Relaxed structures from a DFT study of these cases:
- C on O's site with added F near the interface of amorphous Al2O3 on amorphous InGaZnO4
- C on O's site near the interface of amorphous Al2O3 on amorphous InGaZnO4

They can include metastable forms and reference structures, such as a clean host or a free molecule. Learned potentials proposed many of the starting structures, and made any amorphous part.

A periodic cell (Al52CFGa20In20O157Zn20, net moment 1 μB), relaxed in r2SCAN:
271
Lattice="11 0 0 0 11 0 0 0 25.6374" pbc="T T T"
O 7.542 9.514 0.175
O 0.251 9.942 0.192
Ga 8.282 3.732 0.292
In 2.526 3.958 0.499
O 5.654 7.202 0.61
Zn 3.541 0.609 0.691
Zn 6.997 0.297 0.774
Ga 5.666 5.301 0.999
O 8.928 5.347 0.974
In 9.376 9.118 1.006
In 10.909 6.163 1.102
In 3.511 7.496 1.061
O 1.349 7.751 1.118
O 5.848 3.254 1.168
O 3.82 5.373 1.321
O 9.079 2.686 1.618
O 0.358 0.971 1.721
O 3.079 2.238 1.7
Zn 10.996 2.916 1.702
O 3.237 9.962 1.679
Zn 1.378 9.663 1.841
O 0.909 4.557 2.122
O 5.8 0.413 2.377
O 8.662 10.674 2.361
O 9.596 7.555 2.458
Ga 5.717 2.229 2.632
O 6.346 5.572 2.772
Zn 8.406 5.825 2.818
Ga 10.238 0.345 3.024
O 4.15 7.732 3.021
Ga 2.791 2.116 3.498
Zn 8.848 2.915 3.521
O 0.255 9.754 3.471
In 4.132 9.94 3.551
Zn 4.806 4.783 3.831
O 0.974 6.725 3.794
O 7.085 2.283 3.917
Ga 10.633 7.972 3.946
O 4.525 2.78 3.973
Ga 1.174 4.861 3.988
In 6.005 7.388 4.015
In 7.242 0.003 4.096
O 1.313 2.952 4.131
O 9.361 4.649 4.134
Zn 2.838 7.095 4.306
O 5.945 9.41 4.325
O 2.902 0.55 4.502
O 9.944 1.442 4.468
O 3.047 5.115 4.588
O 7.841 6.958 4.879
O 2.791 8.923 5.029
Zn 1.417 10.247 5.003
O 6.051 4.523 5.423
Ga 5.888 2.615 5.546
O 8.537 10.065 5.463
Zn 0.213 2.814 5.718
O 4.785 7.021 5.734
O 6.213 0.823 5.83
In 8.179 5.06 5.782
O 10.463 8.074 5.755
O 0.757 4.82 5.954
In 9.696 0.458 6.416
Zn 3.103 1.002 6.536
In 8.499 8.201 6.504
In 2.748 4.237 6.574
F 7.573 3.125 6.712
Zn 0.158 6.492 6.659
O 0.65 10.692 6.698
O 4.371 2.717 6.837
In 3.735 8.398 6.822
Zn 5.39 5.668 6.909
O 1.771 2.409 7.076
O 9.998 2.422 7.191
O 9.22 6.095 7.348
O 4.131 10.465 7.309
O 1.595 7.679 7.519
In 6.398 10.721 7.568
O 6.891 8.675 7.714
Ga 0.713 9.303 7.879
O 3.735 5.412 8.004
O 8.43 0.309 8.124
C 6.601 5.568 8.481
In 8.2 2.414 8.612
Ga 4.511 2.33 8.662
O 10.055 9.013 8.687
O 6.201 1.66 8.756
In 0.425 2.745 8.763
O 4.162 8.224 8.887
O 7.07 4.664 9.104
Zn 9.44 5.478 9.193
Ga 3.911 10.131 9.218
O 1.934 9.631 9.319
O 3.449 0.997 9.42
Zn 2.244 7.602 9.374
In 6.277 7.924 9.62
O 0.053 0.962 9.728
O 9.565 3.618 9.665
Ga 3.944 5.299 9.858
O 5.731 10.127 9.856
O 1.729 3.824 9.955
In 9.401 10.805 9.962
O 4.392 3.496 10.095
O 10.922 6.42 10.206
O 8.242 7.109 10.246
Ga 9.915 7.933 10.209
Zn 1.722 0.262 10.307
Zn 6.255 0.905 10.606
O 8.144 1.369 10.651
O 5.238 6.34 10.718
O 2.7 6.448 10.778
Ga 2.914 2.87 11.12
O 9.903 9.348 11.408
In 1.095 5.216 11.571
O 2.192 1.347 11.786
In 9.198 2.742 11.789
Ga 4.176 7.448 11.846
O 3.401 9.305 11.762
Zn 8.058 6.338 12.01
O 5.251 1.116 12.221
O 5.876 8.325 12.214
O 10.952 3.592 12.31
O 2.915 4.203 12.378
O 8.166 4.536 12.417
Zn 5.074 10.191 12.428
O 10.124 1.007 12.884
Ga 0.944 1.227 13.101
Ga 9.896 8.996 13.222
O 8.429 7.76 13.335
Ga 2.355 9.066 13.303
O 0.62 8.238 13.428
O 3.353 7.281 13.47
Ga 5.951 1.987 13.642
O 0.604 5.571 13.65
O 7.797 2.188 13.767
Zn 4.027 4.488 13.801
O 5.837 3.821 13.902
Ga 6.75 8.39 13.852
O 1.585 10.701 13.913
Al 0.067 3.963 14.091
Al 7.74 4.05 14.059
O 6.36 10.178 14.111
O 1.043 2.513 14.364
Al 0.683 6.955 14.655
O 9.563 9.916 14.751
In 9.308 1.035 14.852
O 9.446 3.793 14.874
O 7.477 5.565 15.041
O 3.21 9.213 15.068
Al 3.707 7.488 15.298
O 5.769 7.578 15.295
O 5.343 1.443 15.358
O 4.153 5.679 15.397
Al 2.036 10.415 15.641
O 2.025 6.772 15.732
O 10.278 7.213 15.67
Al 6.215 10.923 15.69
O 3.135 3.427 15.761
Al 5.857 5.71 15.863
Al 8.7 6.47 16.025
Al 1.427 2.506 16.103
O 0.709 4.263 16.109
Al 2.451 5.062 16.139
Al 9.908 8.942 16.231
O 7.836 0.332 16.263
O 2.302 0.997 16.301
Al 4.638 2.738 16.412
O 8.223 8.194 16.388
O 0.591 9.62 16.374
O 10.57 1.873 16.507
Al 9.825 3.567 16.693
O 5.79 4.077 16.738
O 5.576 9.738 16.814
Al 6.554 8.199 16.963
O 8.945 5.143 17.201
O 8.098 2.813 17.276
O 3.981 7.654 17.313
O 6.648 6.355 17.416
Al 7.295 4.336 17.637
O 2.8 10.169 17.697
Al 7.902 1.162 17.815
O 4.319 1.948 17.932
O 2.551 5.208 17.892
Al 4.243 9.293 17.867
Al 2.67 1.05 18.148
O 1.582 2.586 18.052
Al 1.073 9.585 18.078
Al 2.768 6.878 18.367
O 10.18 9.088 18.44
O 10.346 3.511 18.509
Al 10.905 1.781 18.621
O 1.4 7.95 18.586
O 6.488 0.532 18.662
Al 1.164 4.302 18.655
O 6.771 8.493 18.734
O 0.902 0.205 18.806
O 9.344 0.801 18.755
O 0.129 5.75 18.862
Al 9.473 5.048 19.218
Al 7.222 6.777 19.175
O 7.489 4.738 19.35
O 8.962 6.84 19.339
Al 10.713 7.431 19.258
Al 5.125 1.51 19.486
O 4.575 9.337 19.648
Al 9.487 10.275 19.625
Al 6.393 9.962 19.812
O 3.359 0.883 19.889
O 3.476 6.741 19.978
O 0.464 1.916 20.424
O 1.874 4.253 20.355
O 5.959 6.386 20.363
O 5.989 2.804 20.451
O 8.012 10.174 20.51
Al 0.99 0.203 20.701
Al 6.154 4.619 20.794
Al 4.862 7.761 20.773
O 2.076 9.763 20.821
O 5.579 0.349 20.892
O 9.79 4.708 20.939
O 0.117 7.481 20.984
O 10.472 10.341 21.041
Al 3.769 10.461 20.967
Al 2.954 5.474 21.081
Al 1.291 3 21.479
O 6.223 8.78 21.466
O 4.38 4.564 21.64
Al 6.594 1.665 21.825
Al 0.065 5.79 21.82
Al 1.667 8.188 21.761
O 3.616 8.293 22.004
Al 7.597 9.636 22.148
O 8.257 2.349 22.228
O 1.832 6.301 22.163
O 7.191 4.863 22.289
Al 8.873 4.204 22.384
O 1.004 0.478 22.509
O 2.687 2.462 22.491
O 0.443 3.989 22.635
O 3.87 10.953 22.767
Al 4.133 3.37 22.928
Al 10.612 10.253 22.851
O 6.994 0.122 23.016
O 9.07 9.093 22.977
O 5.6 2.398 23.129
O 9.771 5.953 23.069
Al 2.465 0.866 23.307
O 0.777 8.879 23.25
O 5.01 6.466 23.543
Al 4.134 7.939 23.634
Al 6.561 5.776 23.681
Al 9.258 7.471 23.745
Al 5.352 10.862 23.768
Al 8.691 1.731 23.851
O 10 0.558 24.15
O 9.311 3.545 24.174
O 7.557 7.186 24.169
O 5.343 9.148 24.234
Al 0.09 3.952 24.329
O 4.035 3.479 24.692
O 2.815 8.078 24.764
O 2.136 0.577 24.967
Al 5.703 2.655 25.029
O 6.651 4.604 25.044
Al 1.024 8.425 24.995
O 5.194 0.837 25.25
O 7.506 1.978 25.175
O 0.992 5.192 25.161
O 10.257 7.688 25.19
Al 6.535 8.245 25.184
O 0.577 2.613 25.361
Al 0.426 0.777 25.496

A periodic cell (Al52CFGa20In20O157Zn20, charge +2, net moment 1 μB), relaxed in r2SCAN:
271
Lattice="11 0 0 0 11 0 0 0 25.6374" pbc="T T T"
O 7.559 9.461 0.225
Ga 8.314 3.704 0.266
O 0.294 9.882 0.256
In 2.588 3.872 0.493
Zn 6.92 0.243 0.607
O 5.658 7.162 0.617
Zn 3.554 0.485 0.661
Ga 5.775 5.28 0.972
In 9.406 9.057 1.022
O 5.891 3.197 1.115
O 9 5.251 1.112
In 3.553 7.434 1.092
O 1.397 7.667 1.138
In 10.958 6.103 1.157
O 3.912 5.25 1.448
O 9.111 2.572 1.522
Zn 0.007 2.873 1.633
O 3.323 9.798 1.633
O 0.457 0.951 1.749
O 3.107 2.139 1.68
Zn 1.449 9.562 1.866
O 0.96 4.436 2.236
O 5.837 0.308 2.294
Ga 5.738 2.124 2.535
O 9.683 7.515 2.498
O 8.851 10.522 2.497
O 6.422 5.503 2.768
Zn 8.475 5.824 2.929
Ga 10.41 0.277 3.075
O 4.21 7.592 3.098
Zn 8.801 2.847 3.368
Zn 4.622 4.771 3.422
In 4.335 9.781 3.446
Ga 2.866 2.036 3.481
O 0.444 9.719 3.563
O 7.119 2.134 3.813
O 4.592 2.808 3.843
O 1.051 6.751 3.78
Ga 1.354 4.909 4.009
Ga 10.697 7.969 3.987
In 7.354 10.896 4.007
O 6.176 9.222 4.119
In 6.053 7.178 4.182
O 3.087 0.391 4.339
O 9.433 4.415 4.271
O 10.012 1.432 4.442
Zn 2.843 7.169 4.407
O 1.662 2.956 4.506
O 3.172 5.219 4.609
O 8.025 6.865 4.847
Zn 1.636 10.166 5.114
O 3.065 8.883 5.244
Ga 5.985 2.599 5.387
Zn 10.766 3.192 5.352
O 6.233 4.471 5.429
O 5.969 0.68 5.572
O 10.517 8.098 5.792
O 8.385 10.214 5.772
O 0.791 4.887 5.908
In 8.236 5 5.886
Zn 4.037 0.582 6.069
O 5.284 7.055 6.127
F 7.75 2.653 6.405
In 2.651 3.868 6.367
In 9.85 0.592 6.477
O 4.407 2.552 6.568
In 8.558 8.166 6.557
O 0.723 10.682 6.696
Zn 0.267 6.527 6.766
Zn 5.264 5.294 6.902
O 10.249 2.577 7.085
In 3.844 8.129 7.096
In 6.675 10.745 7.347
O 9.28 6.132 7.37
O 4.451 10.253 7.439
O 3.517 5.33 7.689
O 1.669 7.693 7.671
O 2.273 2.519 7.934
Ga 0.83 9.362 7.948
O 7.18 8.809 8.001
O 8.541 0.534 8.154
O 6.561 4.293 8.258
Ga 4.148 2.192 8.475
O 6.025 1.537 8.565
In 7.97 2.549 8.584
In 0.383 3.03 8.8
O 10.183 9.173 8.785
C 6.85 5.263 9.09
Zn 8.819 5.561 9.236
O 4.318 8.224 9.19
O 5.901 6.059 9.349
Ga 4.056 10.075 9.328
O 2.048 9.717 9.359
Ga 3.273 4.946 9.466
O 9.439 3.727 9.59
O 3.692 0.841 9.7
O 1.466 4.558 9.708
Zn 2.134 7.691 9.699
O 0.029 1.213 9.763
In 6.458 8.135 9.849
O 4.206 3.415 9.944
In 9.416 0.003 10.015
Zn 1.755 0.515 10.07
Ga 10.12 8.118 10.328
O 8.491 7.237 10.35
Zn 6.123 1.063 10.48
O 5.719 10.126 10.479
O 8.008 1.525 10.627
O 3.178 6.351 10.738
O 0.532 7.078 10.676
Ga 3.507 2.592 11.51
O 9.867 9.572 11.473
O 2.127 1.423 11.723
In 9.188 2.87 11.708
In 1.228 5.273 11.679
Ga 4.125 7.448 11.898
O 3.42 9.235 11.949
O 5.983 7.623 12.028
Zn 8.095 6.461 12.11
O 5.03 1.56 12.172
O 10.954 3.691 12.282
Zn 4.932 10.463 12.332
O 2.983 4.098 12.401
O 8.177 4.639 12.383
O 10.052 1.143 12.847
Ga 0.887 1.334 13.037
O 8.373 7.955 13.317
Ga 2.186 9.202 13.319
Ga 9.851 9.153 13.267
O 3.497 6.962 13.516
O 0.556 8.295 13.501
Ga 5.844 2.299 13.673
O 7.678 2.314 13.717
Zn 4.012 4.978 13.684
O 0.639 5.614 13.703
Ga 6.614 8.343 13.731
O 5.812 4.13 13.935
O 6.111 10.14 13.89
O 1.527 10.817 13.92
Al 7.786 4.158 14.035
Al 0.065 4.002 14.095
O 1.033 2.558 14.349
Al 0.627 6.996 14.733
In 9.252 1.173 14.83
O 9.439 3.755 14.846
O 9.564 10.047 14.804
O 7.551 5.652 15.014
O 3.112 9.162 14.979
O 5.23 1.497 15.248
O 5.734 7.58 15.218
Al 3.685 7.469 15.349
Al 6.097 10.945 15.518
O 4.136 5.686 15.581
O 10.218 7.254 15.727
Al 2.014 10.436 15.653
O 3.072 3.435 15.826
Al 5.883 5.636 15.781
O 1.998 6.783 15.762
O 7.692 0.402 16.119
Al 1.419 2.521 16.096
O 0.659 4.278 16.128
Al 2.433 5.066 16.181
Al 8.632 6.539 16.15
O 2.3 1.012 16.295
Al 9.878 9.003 16.264
Al 4.583 2.761 16.412
O 8.182 8.295 16.392
O 0.591 9.616 16.366
O 10.57 1.879 16.494
Al 9.852 3.581 16.696
O 5.83 4.032 16.703
O 5.517 9.77 16.696
Al 6.5 8.227 16.897
O 8.936 5.12 17.204
O 8.121 2.775 17.257
O 6.694 6.377 17.327
O 3.977 7.698 17.311
Al 7.31 4.274 17.63
Al 7.858 1.114 17.738
O 2.796 10.175 17.663
O 4.325 1.937 17.92
O 2.519 5.22 17.929
Al 4.259 9.332 17.865
Al 2.66 1.065 18.141
O 1.561 2.579 18.06
Al 1.073 9.578 18.067
Al 2.766 6.894 18.365
O 10.169 9.081 18.409
O 10.331 3.501 18.522
O 6.471 0.494 18.64
Al 10.881 1.766 18.603
O 1.393 7.954 18.598
O 9.316 0.754 18.677
Al 1.141 4.295 18.672
O 6.679 8.496 18.683
O 0.891 0.19 18.804
O 0.106 5.747 18.872
Al 7.19 6.787 19.122
Al 9.451 5.049 19.209
O 7.47 4.737 19.325
O 8.932 6.853 19.297
Al 10.702 7.429 19.25
Al 5.132 1.505 19.473
Al 9.482 10.262 19.599
O 4.552 9.352 19.653
Al 6.38 9.958 19.803
O 3.356 0.892 19.877
O 3.47 6.742 19.975
O 5.956 6.385 20.342
O 0.438 1.895 20.423
O 6.007 2.796 20.437
O 1.858 4.235 20.366
O 8.009 10.128 20.482
Al 0.971 0.186 20.692
Al 6.164 4.617 20.773
Al 4.85 7.755 20.761
O 2.073 9.754 20.831
O 5.587 0.352 20.886
O 9.776 4.717 20.932
Al 3.755 10.473 20.941
O 0.105 7.476 20.985
O 10.456 10.321 21.031
Al 2.948 5.461 21.065
Al 1.279 2.972 21.475
O 6.209 8.771 21.464
O 4.382 4.558 21.624
Al 6.614 1.657 21.804
Al 0.057 5.78 21.801
Al 1.673 8.164 21.758
O 3.611 8.24 22.02
Al 7.612 9.599 22.124
O 8.285 2.325 22.234
O 1.82 6.273 22.159
O 7.21 4.839 22.276
Al 8.897 4.175 22.38
O 0.99 0.46 22.508
O 2.682 2.446 22.505
O 0.417 3.949 22.636
O 3.862 10.924 22.74
Al 10.619 10.216 22.841
Al 4.14 3.357 22.902
O 7.009 0.086 23
O 9.08 9.063 22.979
O 5.609 2.386 23.106
O 9.793 5.921 23.092
Al 2.461 0.835 23.292
O 0.786 8.849 23.269
O 5.039 6.423 23.585
Al 4.143 7.885 23.639
Al 6.603 5.76 23.662
Al 5.352 10.808 23.702
Al 8.72 1.683 23.845
Al 9.289 7.448 23.752
O 10.019 0.501 24.185
O 9.335 3.508 24.204
O 7.587 7.165 24.187
O 5.35 9.113 24.241
Al 0.119 3.907 24.333
O 4.075 3.478 24.679
O 2.834 7.995 24.786
O 2.155 0.502 24.955
Al 5.718 2.604 24.98
O 6.738 4.608 25.049
Al 1.052 8.37 25.004
O 7.501 1.924 25.133
O 5.181 0.789 25.194
O 1.031 5.107 25.237
O 10.283 7.634 25.218
Al 6.545 8.212 25.185
O 0.624 2.554 25.354
Al 0.456 0.711 25.504

A periodic cell (Al52CFGa20In20O157Zn20, charge +2, net moment 1 μB), relaxed in r2SCAN:
271
Lattice="11 0 0 0 11 0 0 0 25.6374" pbc="T T T"
O 7.523 9.495 0.216
O 0.236 9.932 0.227
Ga 8.292 3.713 0.29
In 2.535 3.948 0.498
Zn 6.93 0.276 0.732
Zn 3.521 0.612 0.674
O 5.666 7.197 0.663
Ga 5.675 5.293 1.007
O 8.934 5.326 1.001
In 9.365 9.105 1.013
In 10.906 6.151 1.087
In 3.512 7.463 1.061
O 1.35 7.737 1.146
O 5.847 3.244 1.188
O 3.83 5.347 1.371
O 9.082 2.671 1.636
O 0.369 0.972 1.738
O 3.078 2.233 1.711
Zn 10.998 2.917 1.686
O 3.231 9.995 1.712
Zn 1.384 9.655 1.842
O 0.89 4.559 2.156
O 5.81 0.394 2.404
O 8.685 10.627 2.425
O 9.601 7.542 2.48
Ga 5.736 2.213 2.641
O 6.354 5.565 2.798
Zn 8.419 5.801 2.827
Ga 10.255 0.338 3.031
O 4.148 7.737 3.023
Ga 2.803 2.102 3.502
Zn 8.857 2.902 3.525
O 0.276 9.746 3.492
In 4.152 9.938 3.549
Zn 4.807 4.76 3.817
O 7.098 2.264 3.936
O 0.987 6.718 3.869
Ga 10.648 7.973 3.946
O 4.541 2.761 3.987
Ga 1.197 4.854 4.002
In 5.999 7.379 4.003
In 7.253 10.985 4.102
O 1.354 2.953 4.175
O 9.339 4.632 4.174
Zn 2.857 7.091 4.314
O 5.949 9.396 4.354
O 2.918 0.548 4.523
O 9.966 1.427 4.487
O 3.065 5.105 4.608
O 7.817 6.955 4.904
O 2.808 8.924 5.035
Zn 1.438 10.247 5.003
O 6.047 4.509 5.443
O 8.515 10.069 5.517
Ga 5.898 2.6 5.552
Zn 0.224 2.796 5.727
O 4.784 7.014 5.732
In 8.148 5.061 5.793
O 10.441 8.068 5.754
O 6.244 0.819 5.856
O 0.771 4.806 5.986
In 9.699 0.453 6.43
Zn 3.132 0.998 6.547
In 8.497 8.189 6.513
In 2.758 4.206 6.569
Zn 0.166 6.493 6.625
F 7.608 3.136 6.722
O 0.645 10.676 6.685
O 4.383 2.702 6.848
In 3.751 8.401 6.812
Zn 5.376 5.668 6.919
O 1.787 2.391 7.09
O 10.018 2.404 7.196
O 9.212 6.081 7.341
O 4.151 10.454 7.295
O 1.59 7.689 7.502
In 6.427 10.706 7.582
O 6.906 8.653 7.724
Ga 0.716 9.31 7.885
O 3.713 5.405 7.989
O 8.453 0.305 8.148
C 6.606 5.573 8.481
In 8.209 2.409 8.624
Ga 4.528 2.319 8.675
O 10.06 9.016 8.685
O 6.221 1.663 8.761
In 0.435 2.735 8.773
O 4.172 8.219 8.866
O 7.091 4.664 9.083
Zn 9.406 5.478 9.208
Ga 3.935 10.118 9.207
O 1.948 9.622 9.303
O 3.477 0.967 9.401
Zn 2.251 7.601 9.351
O 9.579 3.611 9.646
In 6.28 7.92 9.64
O 0.111 0.912 9.661
Ga 3.911 5.293 9.85
O 5.779 10.124 9.79
O 1.726 3.841 9.938
In 9.441 10.826 9.982
O 4.375 3.495 10.086
O 10.904 6.423 10.177
O 8.238 7.109 10.242
Ga 9.907 7.936 10.206
Zn 1.77 0.24 10.32
Zn 6.271 0.885 10.612
O 8.164 1.366 10.644
O 5.215 6.342 10.682
O 2.677 6.453 10.755
Ga 2.898 2.9 11.134
O 9.885 9.355 11.39
In 1.075 5.232 11.573
O 3.407 9.325 11.733
O 2.188 1.366 11.768
In 9.184 2.737 11.831
Ga 4.177 7.452 11.835
Zn 8.077 6.354 12.037
O 5.257 1.111 12.201
O 5.881 8.33 12.177
O 10.951 3.593 12.298
O 2.917 4.244 12.364
O 8.16 4.547 12.396
Zn 5.04 10.198 12.488
O 10.126 0.986 12.854
Ga 0.943 1.227 13.095
Ga 9.898 9.029 13.223
O 8.428 7.798 13.306
Ga 2.353 9.069 13.29
O 3.342 7.302 13.444
O 0.609 8.251 13.394
Ga 5.954 1.991 13.626
O 0.552 5.597 13.617
O 7.804 2.193 13.716
Zn 4.005 4.452 13.834
Ga 6.743 8.396 13.842
O 5.835 3.821 13.873
O 1.594 10.706 13.892
Al 7.729 4.067 14.046
Al 0.065 3.979 14.1
O 6.337 10.182 14.097
O 1.042 2.519 14.34
Al 0.662 6.972 14.639
In 9.307 1.05 14.849
O 9.559 9.936 14.75
O 9.43 3.783 14.856
O 7.474 5.59 15.013
O 3.22 9.227 15.042
O 5.338 1.452 15.334
Al 3.702 7.5 15.29
O 5.763 7.594 15.276
O 4.151 5.697 15.382
Al 2.047 10.425 15.634
O 3.14 3.445 15.726
O 2.016 6.783 15.695
O 10.263 7.232 15.658
Al 6.202 10.932 15.684
Al 5.855 5.728 15.85
Al 8.686 6.488 16.029
Al 1.419 2.514 16.085
O 0.705 4.276 16.051
Al 2.441 5.079 16.124
O 7.823 0.351 16.245
Al 9.904 8.958 16.242
O 2.307 1.014 16.28
Al 4.639 2.75 16.398
O 8.212 8.216 16.373
O 0.596 9.627 16.353
O 10.566 1.884 16.484
Al 9.805 3.568 16.687
O 5.794 4.089 16.711
O 5.568 9.747 16.808
Al 6.55 8.214 16.961
O 8.937 5.148 17.186
O 8.091 2.82 17.27
O 3.968 7.664 17.3
O 6.651 6.37 17.399
Al 7.288 4.343 17.633
O 2.799 10.182 17.673
Al 7.896 1.168 17.808
O 4.321 1.964 17.918
O 2.534 5.218 17.874
Al 4.238 9.3 17.866
O 1.577 2.598 18.031
Al 2.671 1.065 18.132
Al 1.072 9.595 18.059
Al 2.761 6.885 18.364
O 10.171 9.097 18.41
O 10.345 3.518 18.496
Al 10.904 1.787 18.62
O 1.396 7.963 18.582
O 6.484 0.541 18.66
O 9.343 0.805 18.741
Al 1.165 4.307 18.665
O 6.76 8.501 18.733
O 0.904 0.209 18.797
O 0.131 5.755 18.87
Al 9.47 5.057 19.214
Al 7.218 6.786 19.173
O 7.481 4.753 19.343
O 8.96 6.85 19.325
Al 10.712 7.439 19.253
Al 5.125 1.528 19.477
O 4.567 9.348 19.649
Al 9.482 10.277 19.612
Al 6.388 9.973 19.809
O 3.361 0.902 19.873
O 3.471 6.741 19.971
O 0.465 1.918 20.417
O 1.882 4.248 20.357
O 5.959 6.399 20.372
O 5.983 2.819 20.457
O 8.01 10.176 20.506
Al 0.985 0.201 20.693
Al 6.153 4.633 20.8
Al 4.853 7.772 20.767
O 2.087 9.774 20.836
O 5.576 0.365 20.893
O 9.78 4.719 20.937
O 0.113 7.492 20.983
O 10.471 10.33 21.029
Al 3.772 10.492 20.953
Al 2.951 5.479 21.085
Al 1.29 2.997 21.478
O 6.207 8.796 21.476
O 4.38 4.583 21.665
Al 6.589 1.678 21.823
Al 0.054 5.797 21.813
Al 1.668 8.186 21.762
O 3.608 8.253 22.019
Al 7.596 9.639 22.143
O 8.256 2.351 22.237
O 1.817 6.293 22.165
O 7.192 4.863 22.301
Al 8.877 4.198 22.386
O 0.986 0.483 22.508
O 2.683 2.461 22.505
O 0.422 3.972 22.633
Al 10.608 10.247 22.84
O 3.865 10.949 22.767
Al 4.129 3.372 22.934
O 7 0.125 23.027
O 9.066 9.091 22.983
O 5.597 2.398 23.141
O 9.778 5.947 23.084
Al 2.452 0.856 23.301
O 0.774 8.879 23.263
O 5.014 6.463 23.637
Al 4.129 7.933 23.647
Al 6.568 5.768 23.697
Al 9.259 7.469 23.746
Al 5.348 10.856 23.758
Al 8.677 1.708 23.853
O 9.995 0.546 24.169
O 9.309 3.533 24.198
O 7.564 7.176 24.195
Al 0.091 3.939 24.326
O 5.336 9.147 24.255
O 4.039 3.476 24.707
O 2.812 8.078 24.79
O 2.121 0.553 24.965
Al 5.705 2.655 25.032
Al 1.02 8.426 25.003
O 6.66 4.593 25.068
O 7.501 1.966 25.191
O 1.001 5.171 25.177
O 10.253 7.682 25.207
Al 6.522 8.226 25.193
O 5.19 0.827 25.257
O 0.584 2.606 25.375
Al 0.413 0.768 25.495
